Relaxed structures: AgAlS2

Films of AgAlS2 with (100) faces were cut to different thicknesses. Each has the bulk's composition, and bare surfaces. Indices refer to the conventional cell of the ordered crystal (Pna21). On the hexagonal axes of the simpler crystal in which Al and Ag aren't told apart, (100) is of the type {10-10}. The in-plane lattice was held at the bulk's, and all atoms relaxed.

AgAlS2 (Pna21), relaxed in r2SCAN+D4:
{"group": "Pna2_1", "cell": {"a": 6.564, "b": 7.972, "c": 6.435}, "sites": [["Ag", "4a", 0.0853, 0.1264, 0.9994], ["Al", "4a", 0.0705, 0.6255, 0.008], ["S", "4a", 0.0566, 0.6058, 0.6581], ["S", "4a", 0.1004, 0.1431, 0.6077]]}

The (100) surface of AgAlS2 (Pna21), 6.6 Å film, relaxed in HSE06:
16
Lattice="8.033 0 0 0 6.4605 0 0 0 17.587" pbc="T T F"
S 0.692 1.911 6.848
S 7.341 5.141 6.846
Ag 5.538 0.242 7.314
Ag 2.496 3.472 7.313
S 4.949 2.66 7.509
S 3.083 5.891 7.506
Al 7.137 3.113 7.831
Al 0.896 6.342 7.829
Al 4.913 3.112 9.758
Al 3.121 6.344 9.756
S 7.1 2.661 10.081
S 0.932 5.891 10.078
Ag 6.512 0.242 10.274
Ag 1.521 3.472 10.273
S 3.325 1.91 10.741
S 4.708 5.141 10.739

The (100) surface of AgAlS2 (Pna21), 6.6 Å film, relaxed in PBEsol:
16
Lattice="7.8677 0 0 0 6.4102 0 0 0 17.587" pbc="T T F"
S 0.722 1.898 6.805
S 7.146 5.105 6.806
Ag 5.453 0.264 7.421
Ag 2.414 3.469 7.421
S 4.809 2.619 7.501
S 3.059 5.823 7.504
Al 7.008 3.082 7.828
Al 0.86 6.287 7.831
Al 4.794 3.082 9.756
Al 3.074 6.287 9.759
S 6.992 2.618 10.083
S 0.876 5.825 10.086
Ag 6.348 0.264 10.166
Ag 1.519 3.47 10.166
S 3.212 1.9 10.781
S 4.656 5.104 10.782

The (100) surface of AgAlS2 (Pna21), 6.6 Å film, relaxed in r2SCAN:
16
Lattice="8.0056 0 0 0 6.4563 0 0 0 17.587" pbc="T T F"
S 0.697 1.908 6.846
S 7.31 5.136 6.844
Ag 5.542 0.246 7.389
Ag 2.465 3.475 7.392
S 4.921 2.659 7.504
S 3.084 5.888 7.505
Al 7.11 3.108 7.828
Al 0.894 6.335 7.828
Al 4.897 3.107 9.759
Al 3.107 6.336 9.759
S 7.087 2.659 10.082
S 0.918 5.887 10.083
Ag 6.467 0.246 10.195
Ag 1.539 3.475 10.198
S 3.307 1.908 10.743
S 4.7 5.136 10.741

The (100) surface of AgAlS2 (Pna21), 6.6 Å film, relaxed in r2SCAN+D4:
16
Lattice="7.9728 0 0 0 6.434 0 0 0 17.587" pbc="T T F"
S 0.693 1.899 6.835
S 7.279 5.116 6.835
Ag 5.522 0.247 7.392
Ag 2.451 3.464 7.393
S 4.895 2.651 7.509
S 3.078 5.868 7.509
Al 7.083 3.097 7.827
Al 0.89 6.313 7.826
Al 4.876 3.096 9.761
Al 3.097 6.314 9.76
S 7.064 2.651 10.078
S 0.909 5.868 10.078
Ag 6.437 0.247 10.194
Ag 1.536 3.464 10.195
S 3.293 1.899 10.752
S 4.68 5.116 10.752

The (100) surface of AgAlS2 (Pna21), 9.9 Å film, relaxed in HSE06:
24
Lattice="8.033 0 0 0 6.4605 0 0 0 20.8757" pbc="T T F"
S 2.828 5.88 6.24
S 7.203 5.43 6.686
Ag 3.151 3.587 7.001
S 0.976 2.176 7.32
Al 7.184 3.378 7.385
Ag 4.902 6.25 7.544
Al 1.106 6.317 7.493
S 5.255 2.427 7.901
Ag 1 3.168 9.719
S 1.121 5.747 9.734
Al 5.014 3.108 10.064
S 4.909 5.383 10.069
S 3.124 2.153 10.806
Al 3.019 6.338 10.812
S 6.912 2.516 11.141
Ag 7.033 6.398 11.156
S 2.778 5.657 12.975
Ag 3.131 3.02 13.332
Al 6.927 3.086 13.383
Al 0.849 0.147 13.49
S 7.057 5.406 13.556
Ag 4.882 0.357 13.874
S 0.83 2.2 14.189
S 5.205 2.65 14.635

The (100) surface of AgAlS2 (Pna21), 9.9 Å film, relaxed in PBEsol:
24
Lattice="7.8677 0 0 0 6.4102 0 0 0 20.8757" pbc="T T F"
S 2.801 5.816 6.284
S 6.997 5.414 6.674
Ag 3.11 3.612 7.192
S 1.004 2.169 7.282
Al 7.034 3.384 7.473
Al 1.06 6.268 7.523
Ag 4.781 6.163 7.668
S 5.113 2.341 7.916
Ag 0.954 3.161 9.605
S 1.038 5.678 9.768
Al 4.905 3.072 10.062
S 4.889 5.362 10.09
S 2.978 2.157 10.786
Al 2.962 6.277 10.814
S 6.829 2.473 11.108
Ag 6.914 6.366 11.27
S 2.755 5.546 12.96
Ag 3.087 2.958 13.207
Al 0.834 0.179 13.403
Al 6.808 3.063 13.353
S 6.864 5.375 13.593
Ag 4.758 0.407 13.684
S 0.871 2.209 14.202
S 5.067 2.611 14.592

The (100) surface of AgAlS2 (Pna21), 9.9 Å film, relaxed in r2SCAN:
24
Lattice="8.0056 0 0 0 6.4563 0 0 0 20.8757" pbc="T T F"
S 2.798 5.86 6.241
S 7.141 5.435 6.698
Ag 3.191 3.618 7.105
S 0.988 2.182 7.287
Al 7.164 3.383 7.407
Al 1.076 6.325 7.488
Ag 4.834 6.211 7.594
S 5.249 2.391 7.917
Ag 0.979 3.177 9.666
S 1.099 5.748 9.732
Al 5.002 3.102 10.069
S 4.912 5.382 10.093
S 3.094 2.154 10.783
Al 3.004 6.331 10.807
S 6.906 2.52 11.143
Ag 7.027 6.405 11.21
S 2.757 5.62 12.959
Ag 3.172 2.982 13.282
Al 6.93 3.097 13.388
Al 0.841 0.155 13.469
S 7.017 5.411 13.588
Ag 4.815 0.39 13.771
S 0.864 2.207 14.177
S 5.208 2.632 14.635

The (100) surface of AgAlS2 (Pna21), 9.9 Å film, relaxed in r2SCAN+D4:
24
Lattice="7.9728 0 0 0 6.434 0 0 0 20.8757" pbc="T T F"
S 2.791 5.841 6.245
S 7.102 5.422 6.702
Ag 3.177 3.607 7.129
S 0.989 2.178 7.296
Al 7.133 3.376 7.416
Al 1.07 6.304 7.49
Ag 4.805 6.19 7.624
S 5.227 2.375 7.927
Ag 0.967 3.164 9.671
S 1.09 5.725 9.73
Al 4.983 3.088 10.072
S 4.899 5.363 10.099
S 3.074 2.146 10.777
Al 2.99 6.305 10.804
S 6.882 2.508 11.146
Ag 7.006 6.381 11.204
S 2.746 5.592 12.949
Ag 3.168 2.973 13.251
Al 6.903 3.087 13.386
Al 0.839 0.159 13.46
S 6.984 5.395 13.58
Ag 4.796 0.39 13.747
S 0.87 2.205 14.174
S 5.182 2.624 14.631

The (100) surface of AgAlS2 (Pna21), 13.2 Å film, relaxed in HSE06:
32
Lattice="8.033 0 0 0 6.4605 0 0 0 24.1643" pbc="T T F"
S 2.807 5.894 6.201
S 7.189 5.44 6.699
Ag 3.125 3.601 6.967
S 0.958 2.181 7.321
Al 7.165 3.383 7.381
Al 1.107 6.318 7.487
Ag 4.872 6.253 7.521
S 5.227 2.44 7.881
Ag 0.966 3.176 9.711
S 1.126 5.745 9.724
Al 4.964 3.143 10.032
S 4.833 5.404 10.052
S 3.094 2.177 10.809
Al 2.975 6.364 10.868
Ag 7.002 6.427 10.968
S 6.852 2.52 11.109
S 2.836 5.751 13.056
Ag 2.985 3.196 13.196
Al 6.991 3.133 13.297
S 7.111 5.408 13.356
S 0.817 2.174 14.113
Al 0.947 6.374 14.133
S 5.143 2.515 14.44
Ag 4.983 6.407 14.453
S 1.211 5.67 16.284
Ag 0.856 3.023 16.643
Al 5.124 3.088 16.677
Al 3.148 0.153 16.784
S 4.975 5.411 16.843
Ag 7.142 0.371 17.197
S 3.173 2.209 17.465
S 6.824 2.664 17.963

The (100) surface of AgAlS2 (Pna21), 13.2 Å film, relaxed in PBEsol:
32
Lattice="7.8677 0 0 0 6.4102 0 0 0 24.1643" pbc="T T F"
S 2.788 5.826 6.237
S 6.996 5.416 6.71
Ag 3.084 3.622 7.15
S 0.996 2.167 7.313
Al 7.022 3.379 7.487
Al 1.081 6.259 7.528
Ag 4.757 6.169 7.64
S 5.085 2.35 7.899
Ag 0.936 3.159 9.628
S 1.059 5.67 9.769
Al 4.847 3.112 10.029
S 4.785 5.384 10.072
S 2.961 2.189 10.835
Al 2.914 6.316 10.895
Ag 6.871 0.002 11.019
S 6.761 2.487 11.077
Ag 2.937 3.207 13.146
S 2.827 5.692 13.087
Al 6.847 3.111 13.27
S 6.894 5.394 13.329
S 0.852 2.179 14.093
Al 0.913 6.317 14.136
S 4.993 2.465 14.395
Ag 4.869 6.364 14.536
S 1.151 5.555 16.265
Ag 0.823 2.964 16.524
Al 5.015 3.054 16.637
Al 3.088 0.174 16.677
S 4.93 5.372 16.851
Ag 7.018 0.416 17.014
S 3.062 2.211 17.454
S 6.722 2.62 17.927

The (100) surface of AgAlS2 (Pna21), 13.2 Å film, relaxed in r2SCAN:
32
Lattice="8.0056 0 0 0 6.4563 0 0 0 24.1643" pbc="T T F"
S 2.783 5.875 6.201
S 7.136 5.442 6.726
Ag 3.155 3.627 7.063
S 0.972 2.183 7.306
Al 7.145 3.384 7.412
Al 1.089 6.321 7.49
Ag 4.81 6.221 7.571
S 5.215 2.405 7.896
Ag 0.955 3.179 9.678
S 1.124 5.741 9.731
Al 4.948 3.138 10.036
S 4.834 5.401 10.072
S 3.071 2.185 10.813
Al 2.971 6.367 10.873
Ag 6.995 6.435 10.968
S 6.843 2.519 11.106
S 2.84 5.747 13.058
Ag 2.992 3.207 13.196
Al 6.974 3.139 13.291
S 7.074 5.413 13.351
S 0.831 2.173 14.093
Al 0.945 6.366 14.129
S 5.127 2.513 14.434
Ag 4.957 6.407 14.486
S 1.212 5.633 16.268
Ag 0.807 2.993 16.594
Al 5.091 3.093 16.674
Al 3.142 0.155 16.753
S 4.975 5.411 16.858
Ag 7.158 0.399 17.101
S 3.133 2.213 17.438
S 6.786 2.646 17.963

The (100) surface of AgAlS2 (Pna21), 13.2 Å film, relaxed in r2SCAN+D4:
32
Lattice="7.9728 0 0 0 6.434 0 0 0 24.1643" pbc="T T F"
S 2.777 5.858 6.211
S 7.098 5.429 6.74
Ag 3.143 3.619 7.092
S 0.973 2.178 7.324
Al 7.114 3.375 7.429
Al 1.084 6.3 7.501
Ag 4.781 6.199 7.61
S 5.191 2.388 7.911
Ag 0.946 3.164 9.695
S 1.12 5.716 9.736
Al 4.926 3.124 10.043
S 4.822 5.383 10.088
S 3.053 2.178 10.822
Al 2.959 6.344 10.877
Ag 6.977 6.415 10.972
S 6.817 2.506 11.109
S 2.831 5.723 13.056
Ag 2.991 3.198 13.192
Al 6.946 3.127 13.287
S 7.039 5.395 13.342
S 0.836 2.166 14.077
Al 0.94 6.341 14.121
S 5.106 2.499 14.428
Ag 4.932 6.381 14.47
S 1.204 5.605 16.253
Ag 0.794 2.982 16.554
Al 3.128 0.158 16.735
Al 5.07 3.083 16.663
S 4.959 5.395 16.84
Ag 7.129 0.402 17.072
S 3.112 2.212 17.424
S 6.763 2.641 17.953

The (100) surface of AgAlS2 (Pna21), 16.4 Å film, relaxed in HSE06:
40
Lattice="8.033 0 0 0 6.4605 0 0 0 27.453" pbc="T T F"
S 2.826 5.9 6.192
S 7.199 5.446 6.685
Ag 3.132 3.605 6.955
S 0.968 2.185 7.301
Al 7.176 3.39 7.367
Al 1.119 6.323 7.47
Ag 4.884 6.259 7.526
S 5.239 2.447 7.872
Ag 0.995 3.184 9.69
S 1.132 5.751 9.705
Al 4.979 3.149 10.023
S 4.842 5.409 10.056
S 3.11 2.178 10.799
Al 2.973 6.362 10.863
Ag 7.014 6.435 10.966
S 6.877 2.531 11.091
S 2.835 5.744 13.045
Ag 3.028 3.197 13.18
Al 7.039 3.165 13.268
S 7.184 5.424 13.349
S 0.849 2.194 14.104
Al 0.994 6.396 14.185
Ag 5.005 6.428 14.273
S 5.198 2.514 14.408
S 1.156 5.761 16.362
Ag 1.019 3.205 16.487
Al 5.06 3.132 16.59
S 4.923 5.408 16.654
S 3.191 2.179 17.397
Al 3.054 6.379 17.43
S 6.901 2.521 17.748
Ag 7.038 6.414 17.763
S 2.794 5.677 19.581
Ag 3.149 3.029 19.927
Al 6.914 3.093 19.983
Al 0.858 0.159 20.086
S 7.065 5.415 20.152
Ag 4.901 0.374 20.498
S 0.834 2.216 20.768
S 5.207 2.669 21.261

The (100) surface of AgAlS2 (Pna21), 16.4 Å film, relaxed in PBEsol:
40
Lattice="7.8677 0 0 0 6.4102 0 0 0 27.453" pbc="T T F"
S 2.815 5.828 6.239
S 7.009 5.418 6.708
Ag 3.106 3.625 7.156
S 1.013 2.169 7.302
Al 7.04 3.382 7.487
Al 1.098 6.261 7.518
Ag 4.775 6.165 7.661
S 5.104 2.351 7.909
Ag 0.971 3.164 9.616
S 1.067 5.674 9.756
Al 4.866 3.114 10.038
S 4.793 5.386 10.096
S 2.979 2.187 10.844
Al 2.908 6.312 10.904
Ag 6.884 0.012 11.016
S 6.792 2.497 11.07
S 2.819 5.682 13.09
Al 6.9 3.148 13.249
Ag 2.959 3.199 13.152
S 6.996 5.412 13.323
S 0.872 2.207 14.13
Al 0.967 6.353 14.204
Ag 4.908 6.404 14.301
S 5.049 2.477 14.363
Ag 0.984 3.217 16.437
S 1.075 5.702 16.383
Al 4.96 3.107 16.549
S 4.889 5.392 16.609
S 3.075 2.181 17.357
Al 3.002 6.319 17.415
S 6.8 2.469 17.697
Ag 6.897 6.369 17.837
S 2.763 5.556 19.544
Ag 3.092 2.96 19.792
Al 6.769 3.056 19.935
Al 0.828 0.177 19.966
S 6.855 5.374 20.151
Ag 4.762 0.419 20.297
S 0.858 2.213 20.745
S 5.053 2.623 21.214

The (100) surface of AgAlS2 (Pna21), 16.4 Å film, relaxed in r2SCAN:
40
Lattice="8.0056 0 0 0 6.4563 0 0 0 27.453" pbc="T T F"
S 2.801 5.876 6.201
S 7.144 5.445 6.72
Ag 3.168 3.63 7.067
S 0.982 2.185 7.289
Al 7.156 3.387 7.407
Al 1.099 6.324 7.48
Ag 4.821 6.219 7.586
S 5.228 2.407 7.899
Ag 0.991 3.187 9.655
S 1.127 5.747 9.719
Al 4.963 3.14 10.038
S 4.837 5.403 10.089
S 3.087 2.184 10.817
Al 2.963 6.364 10.88
Ag 7 6.448 10.966
S 6.874 2.531 11.091
S 2.824 5.74 13.059
Ag 3.023 3.206 13.196
Al 7.024 3.173 13.264
S 7.151 5.431 13.341
S 0.855 2.203 14.112
Al 0.982 6.401 14.189
Ag 4.983 6.434 14.257
S 5.182 2.511 14.394
S 1.132 5.759 16.362
Ag 1.006 3.22 16.487
Al 5.042 3.136 16.573
S 4.919 5.412 16.636
S 3.169 2.175 17.364
Al 3.042 6.368 17.415
S 6.879 2.519 17.734
Ag 7.014 6.415 17.798
S 2.778 5.635 19.554
Ag 3.185 2.991 19.867
Al 0.849 0.158 20.046
Al 6.906 3.095 19.973
S 7.024 5.413 20.164
Ag 4.837 0.402 20.386
S 0.862 2.216 20.733
S 5.205 2.648 21.252

The (100) surface of AgAlS2 (Pna21), 16.4 Å film, relaxed in r2SCAN+D4:
40
Lattice="7.9728 0 0 0 6.434 0 0 0 27.453" pbc="T T F"
S 2.795 5.861 6.22
S 7.105 5.432 6.742
Ag 3.153 3.622 7.104
S 0.981 2.18 7.313
Al 7.125 3.378 7.431
Al 1.094 6.303 7.498
Ag 4.791 6.196 7.635
S 5.202 2.391 7.921
Ag 0.988 3.174 9.678
S 1.121 5.724 9.732
Al 4.943 3.125 10.054
S 4.823 5.384 10.113
S 3.071 2.176 10.836
Al 2.949 6.34 10.893
Ag 6.979 6.428 10.976
S 6.851 2.52 11.098
S 2.812 5.715 13.065
Ag 3.013 3.196 13.204
Al 6.998 3.162 13.264
S 7.117 5.413 13.34
S 0.856 2.196 14.113
Al 0.975 6.379 14.189
Ag 4.96 6.413 14.249
S 5.161 2.498 14.388
S 1.121 5.737 16.355
Ag 0.994 3.211 16.477
Al 5.024 3.123 16.56
S 4.902 5.393 16.617
S 3.15 2.167 17.34
Al 3.03 6.342 17.399
S 6.852 2.507 17.721
Ag 6.985 6.391 17.775
S 2.77 5.608 19.532
Ag 3.181 2.979 19.818
Al 0.848 0.161 20.022
Al 6.878 3.086 19.955
S 6.992 5.397 20.14
Ag 4.82 0.405 20.349
S 0.867 2.215 20.711
S 5.177 2.644 21.233
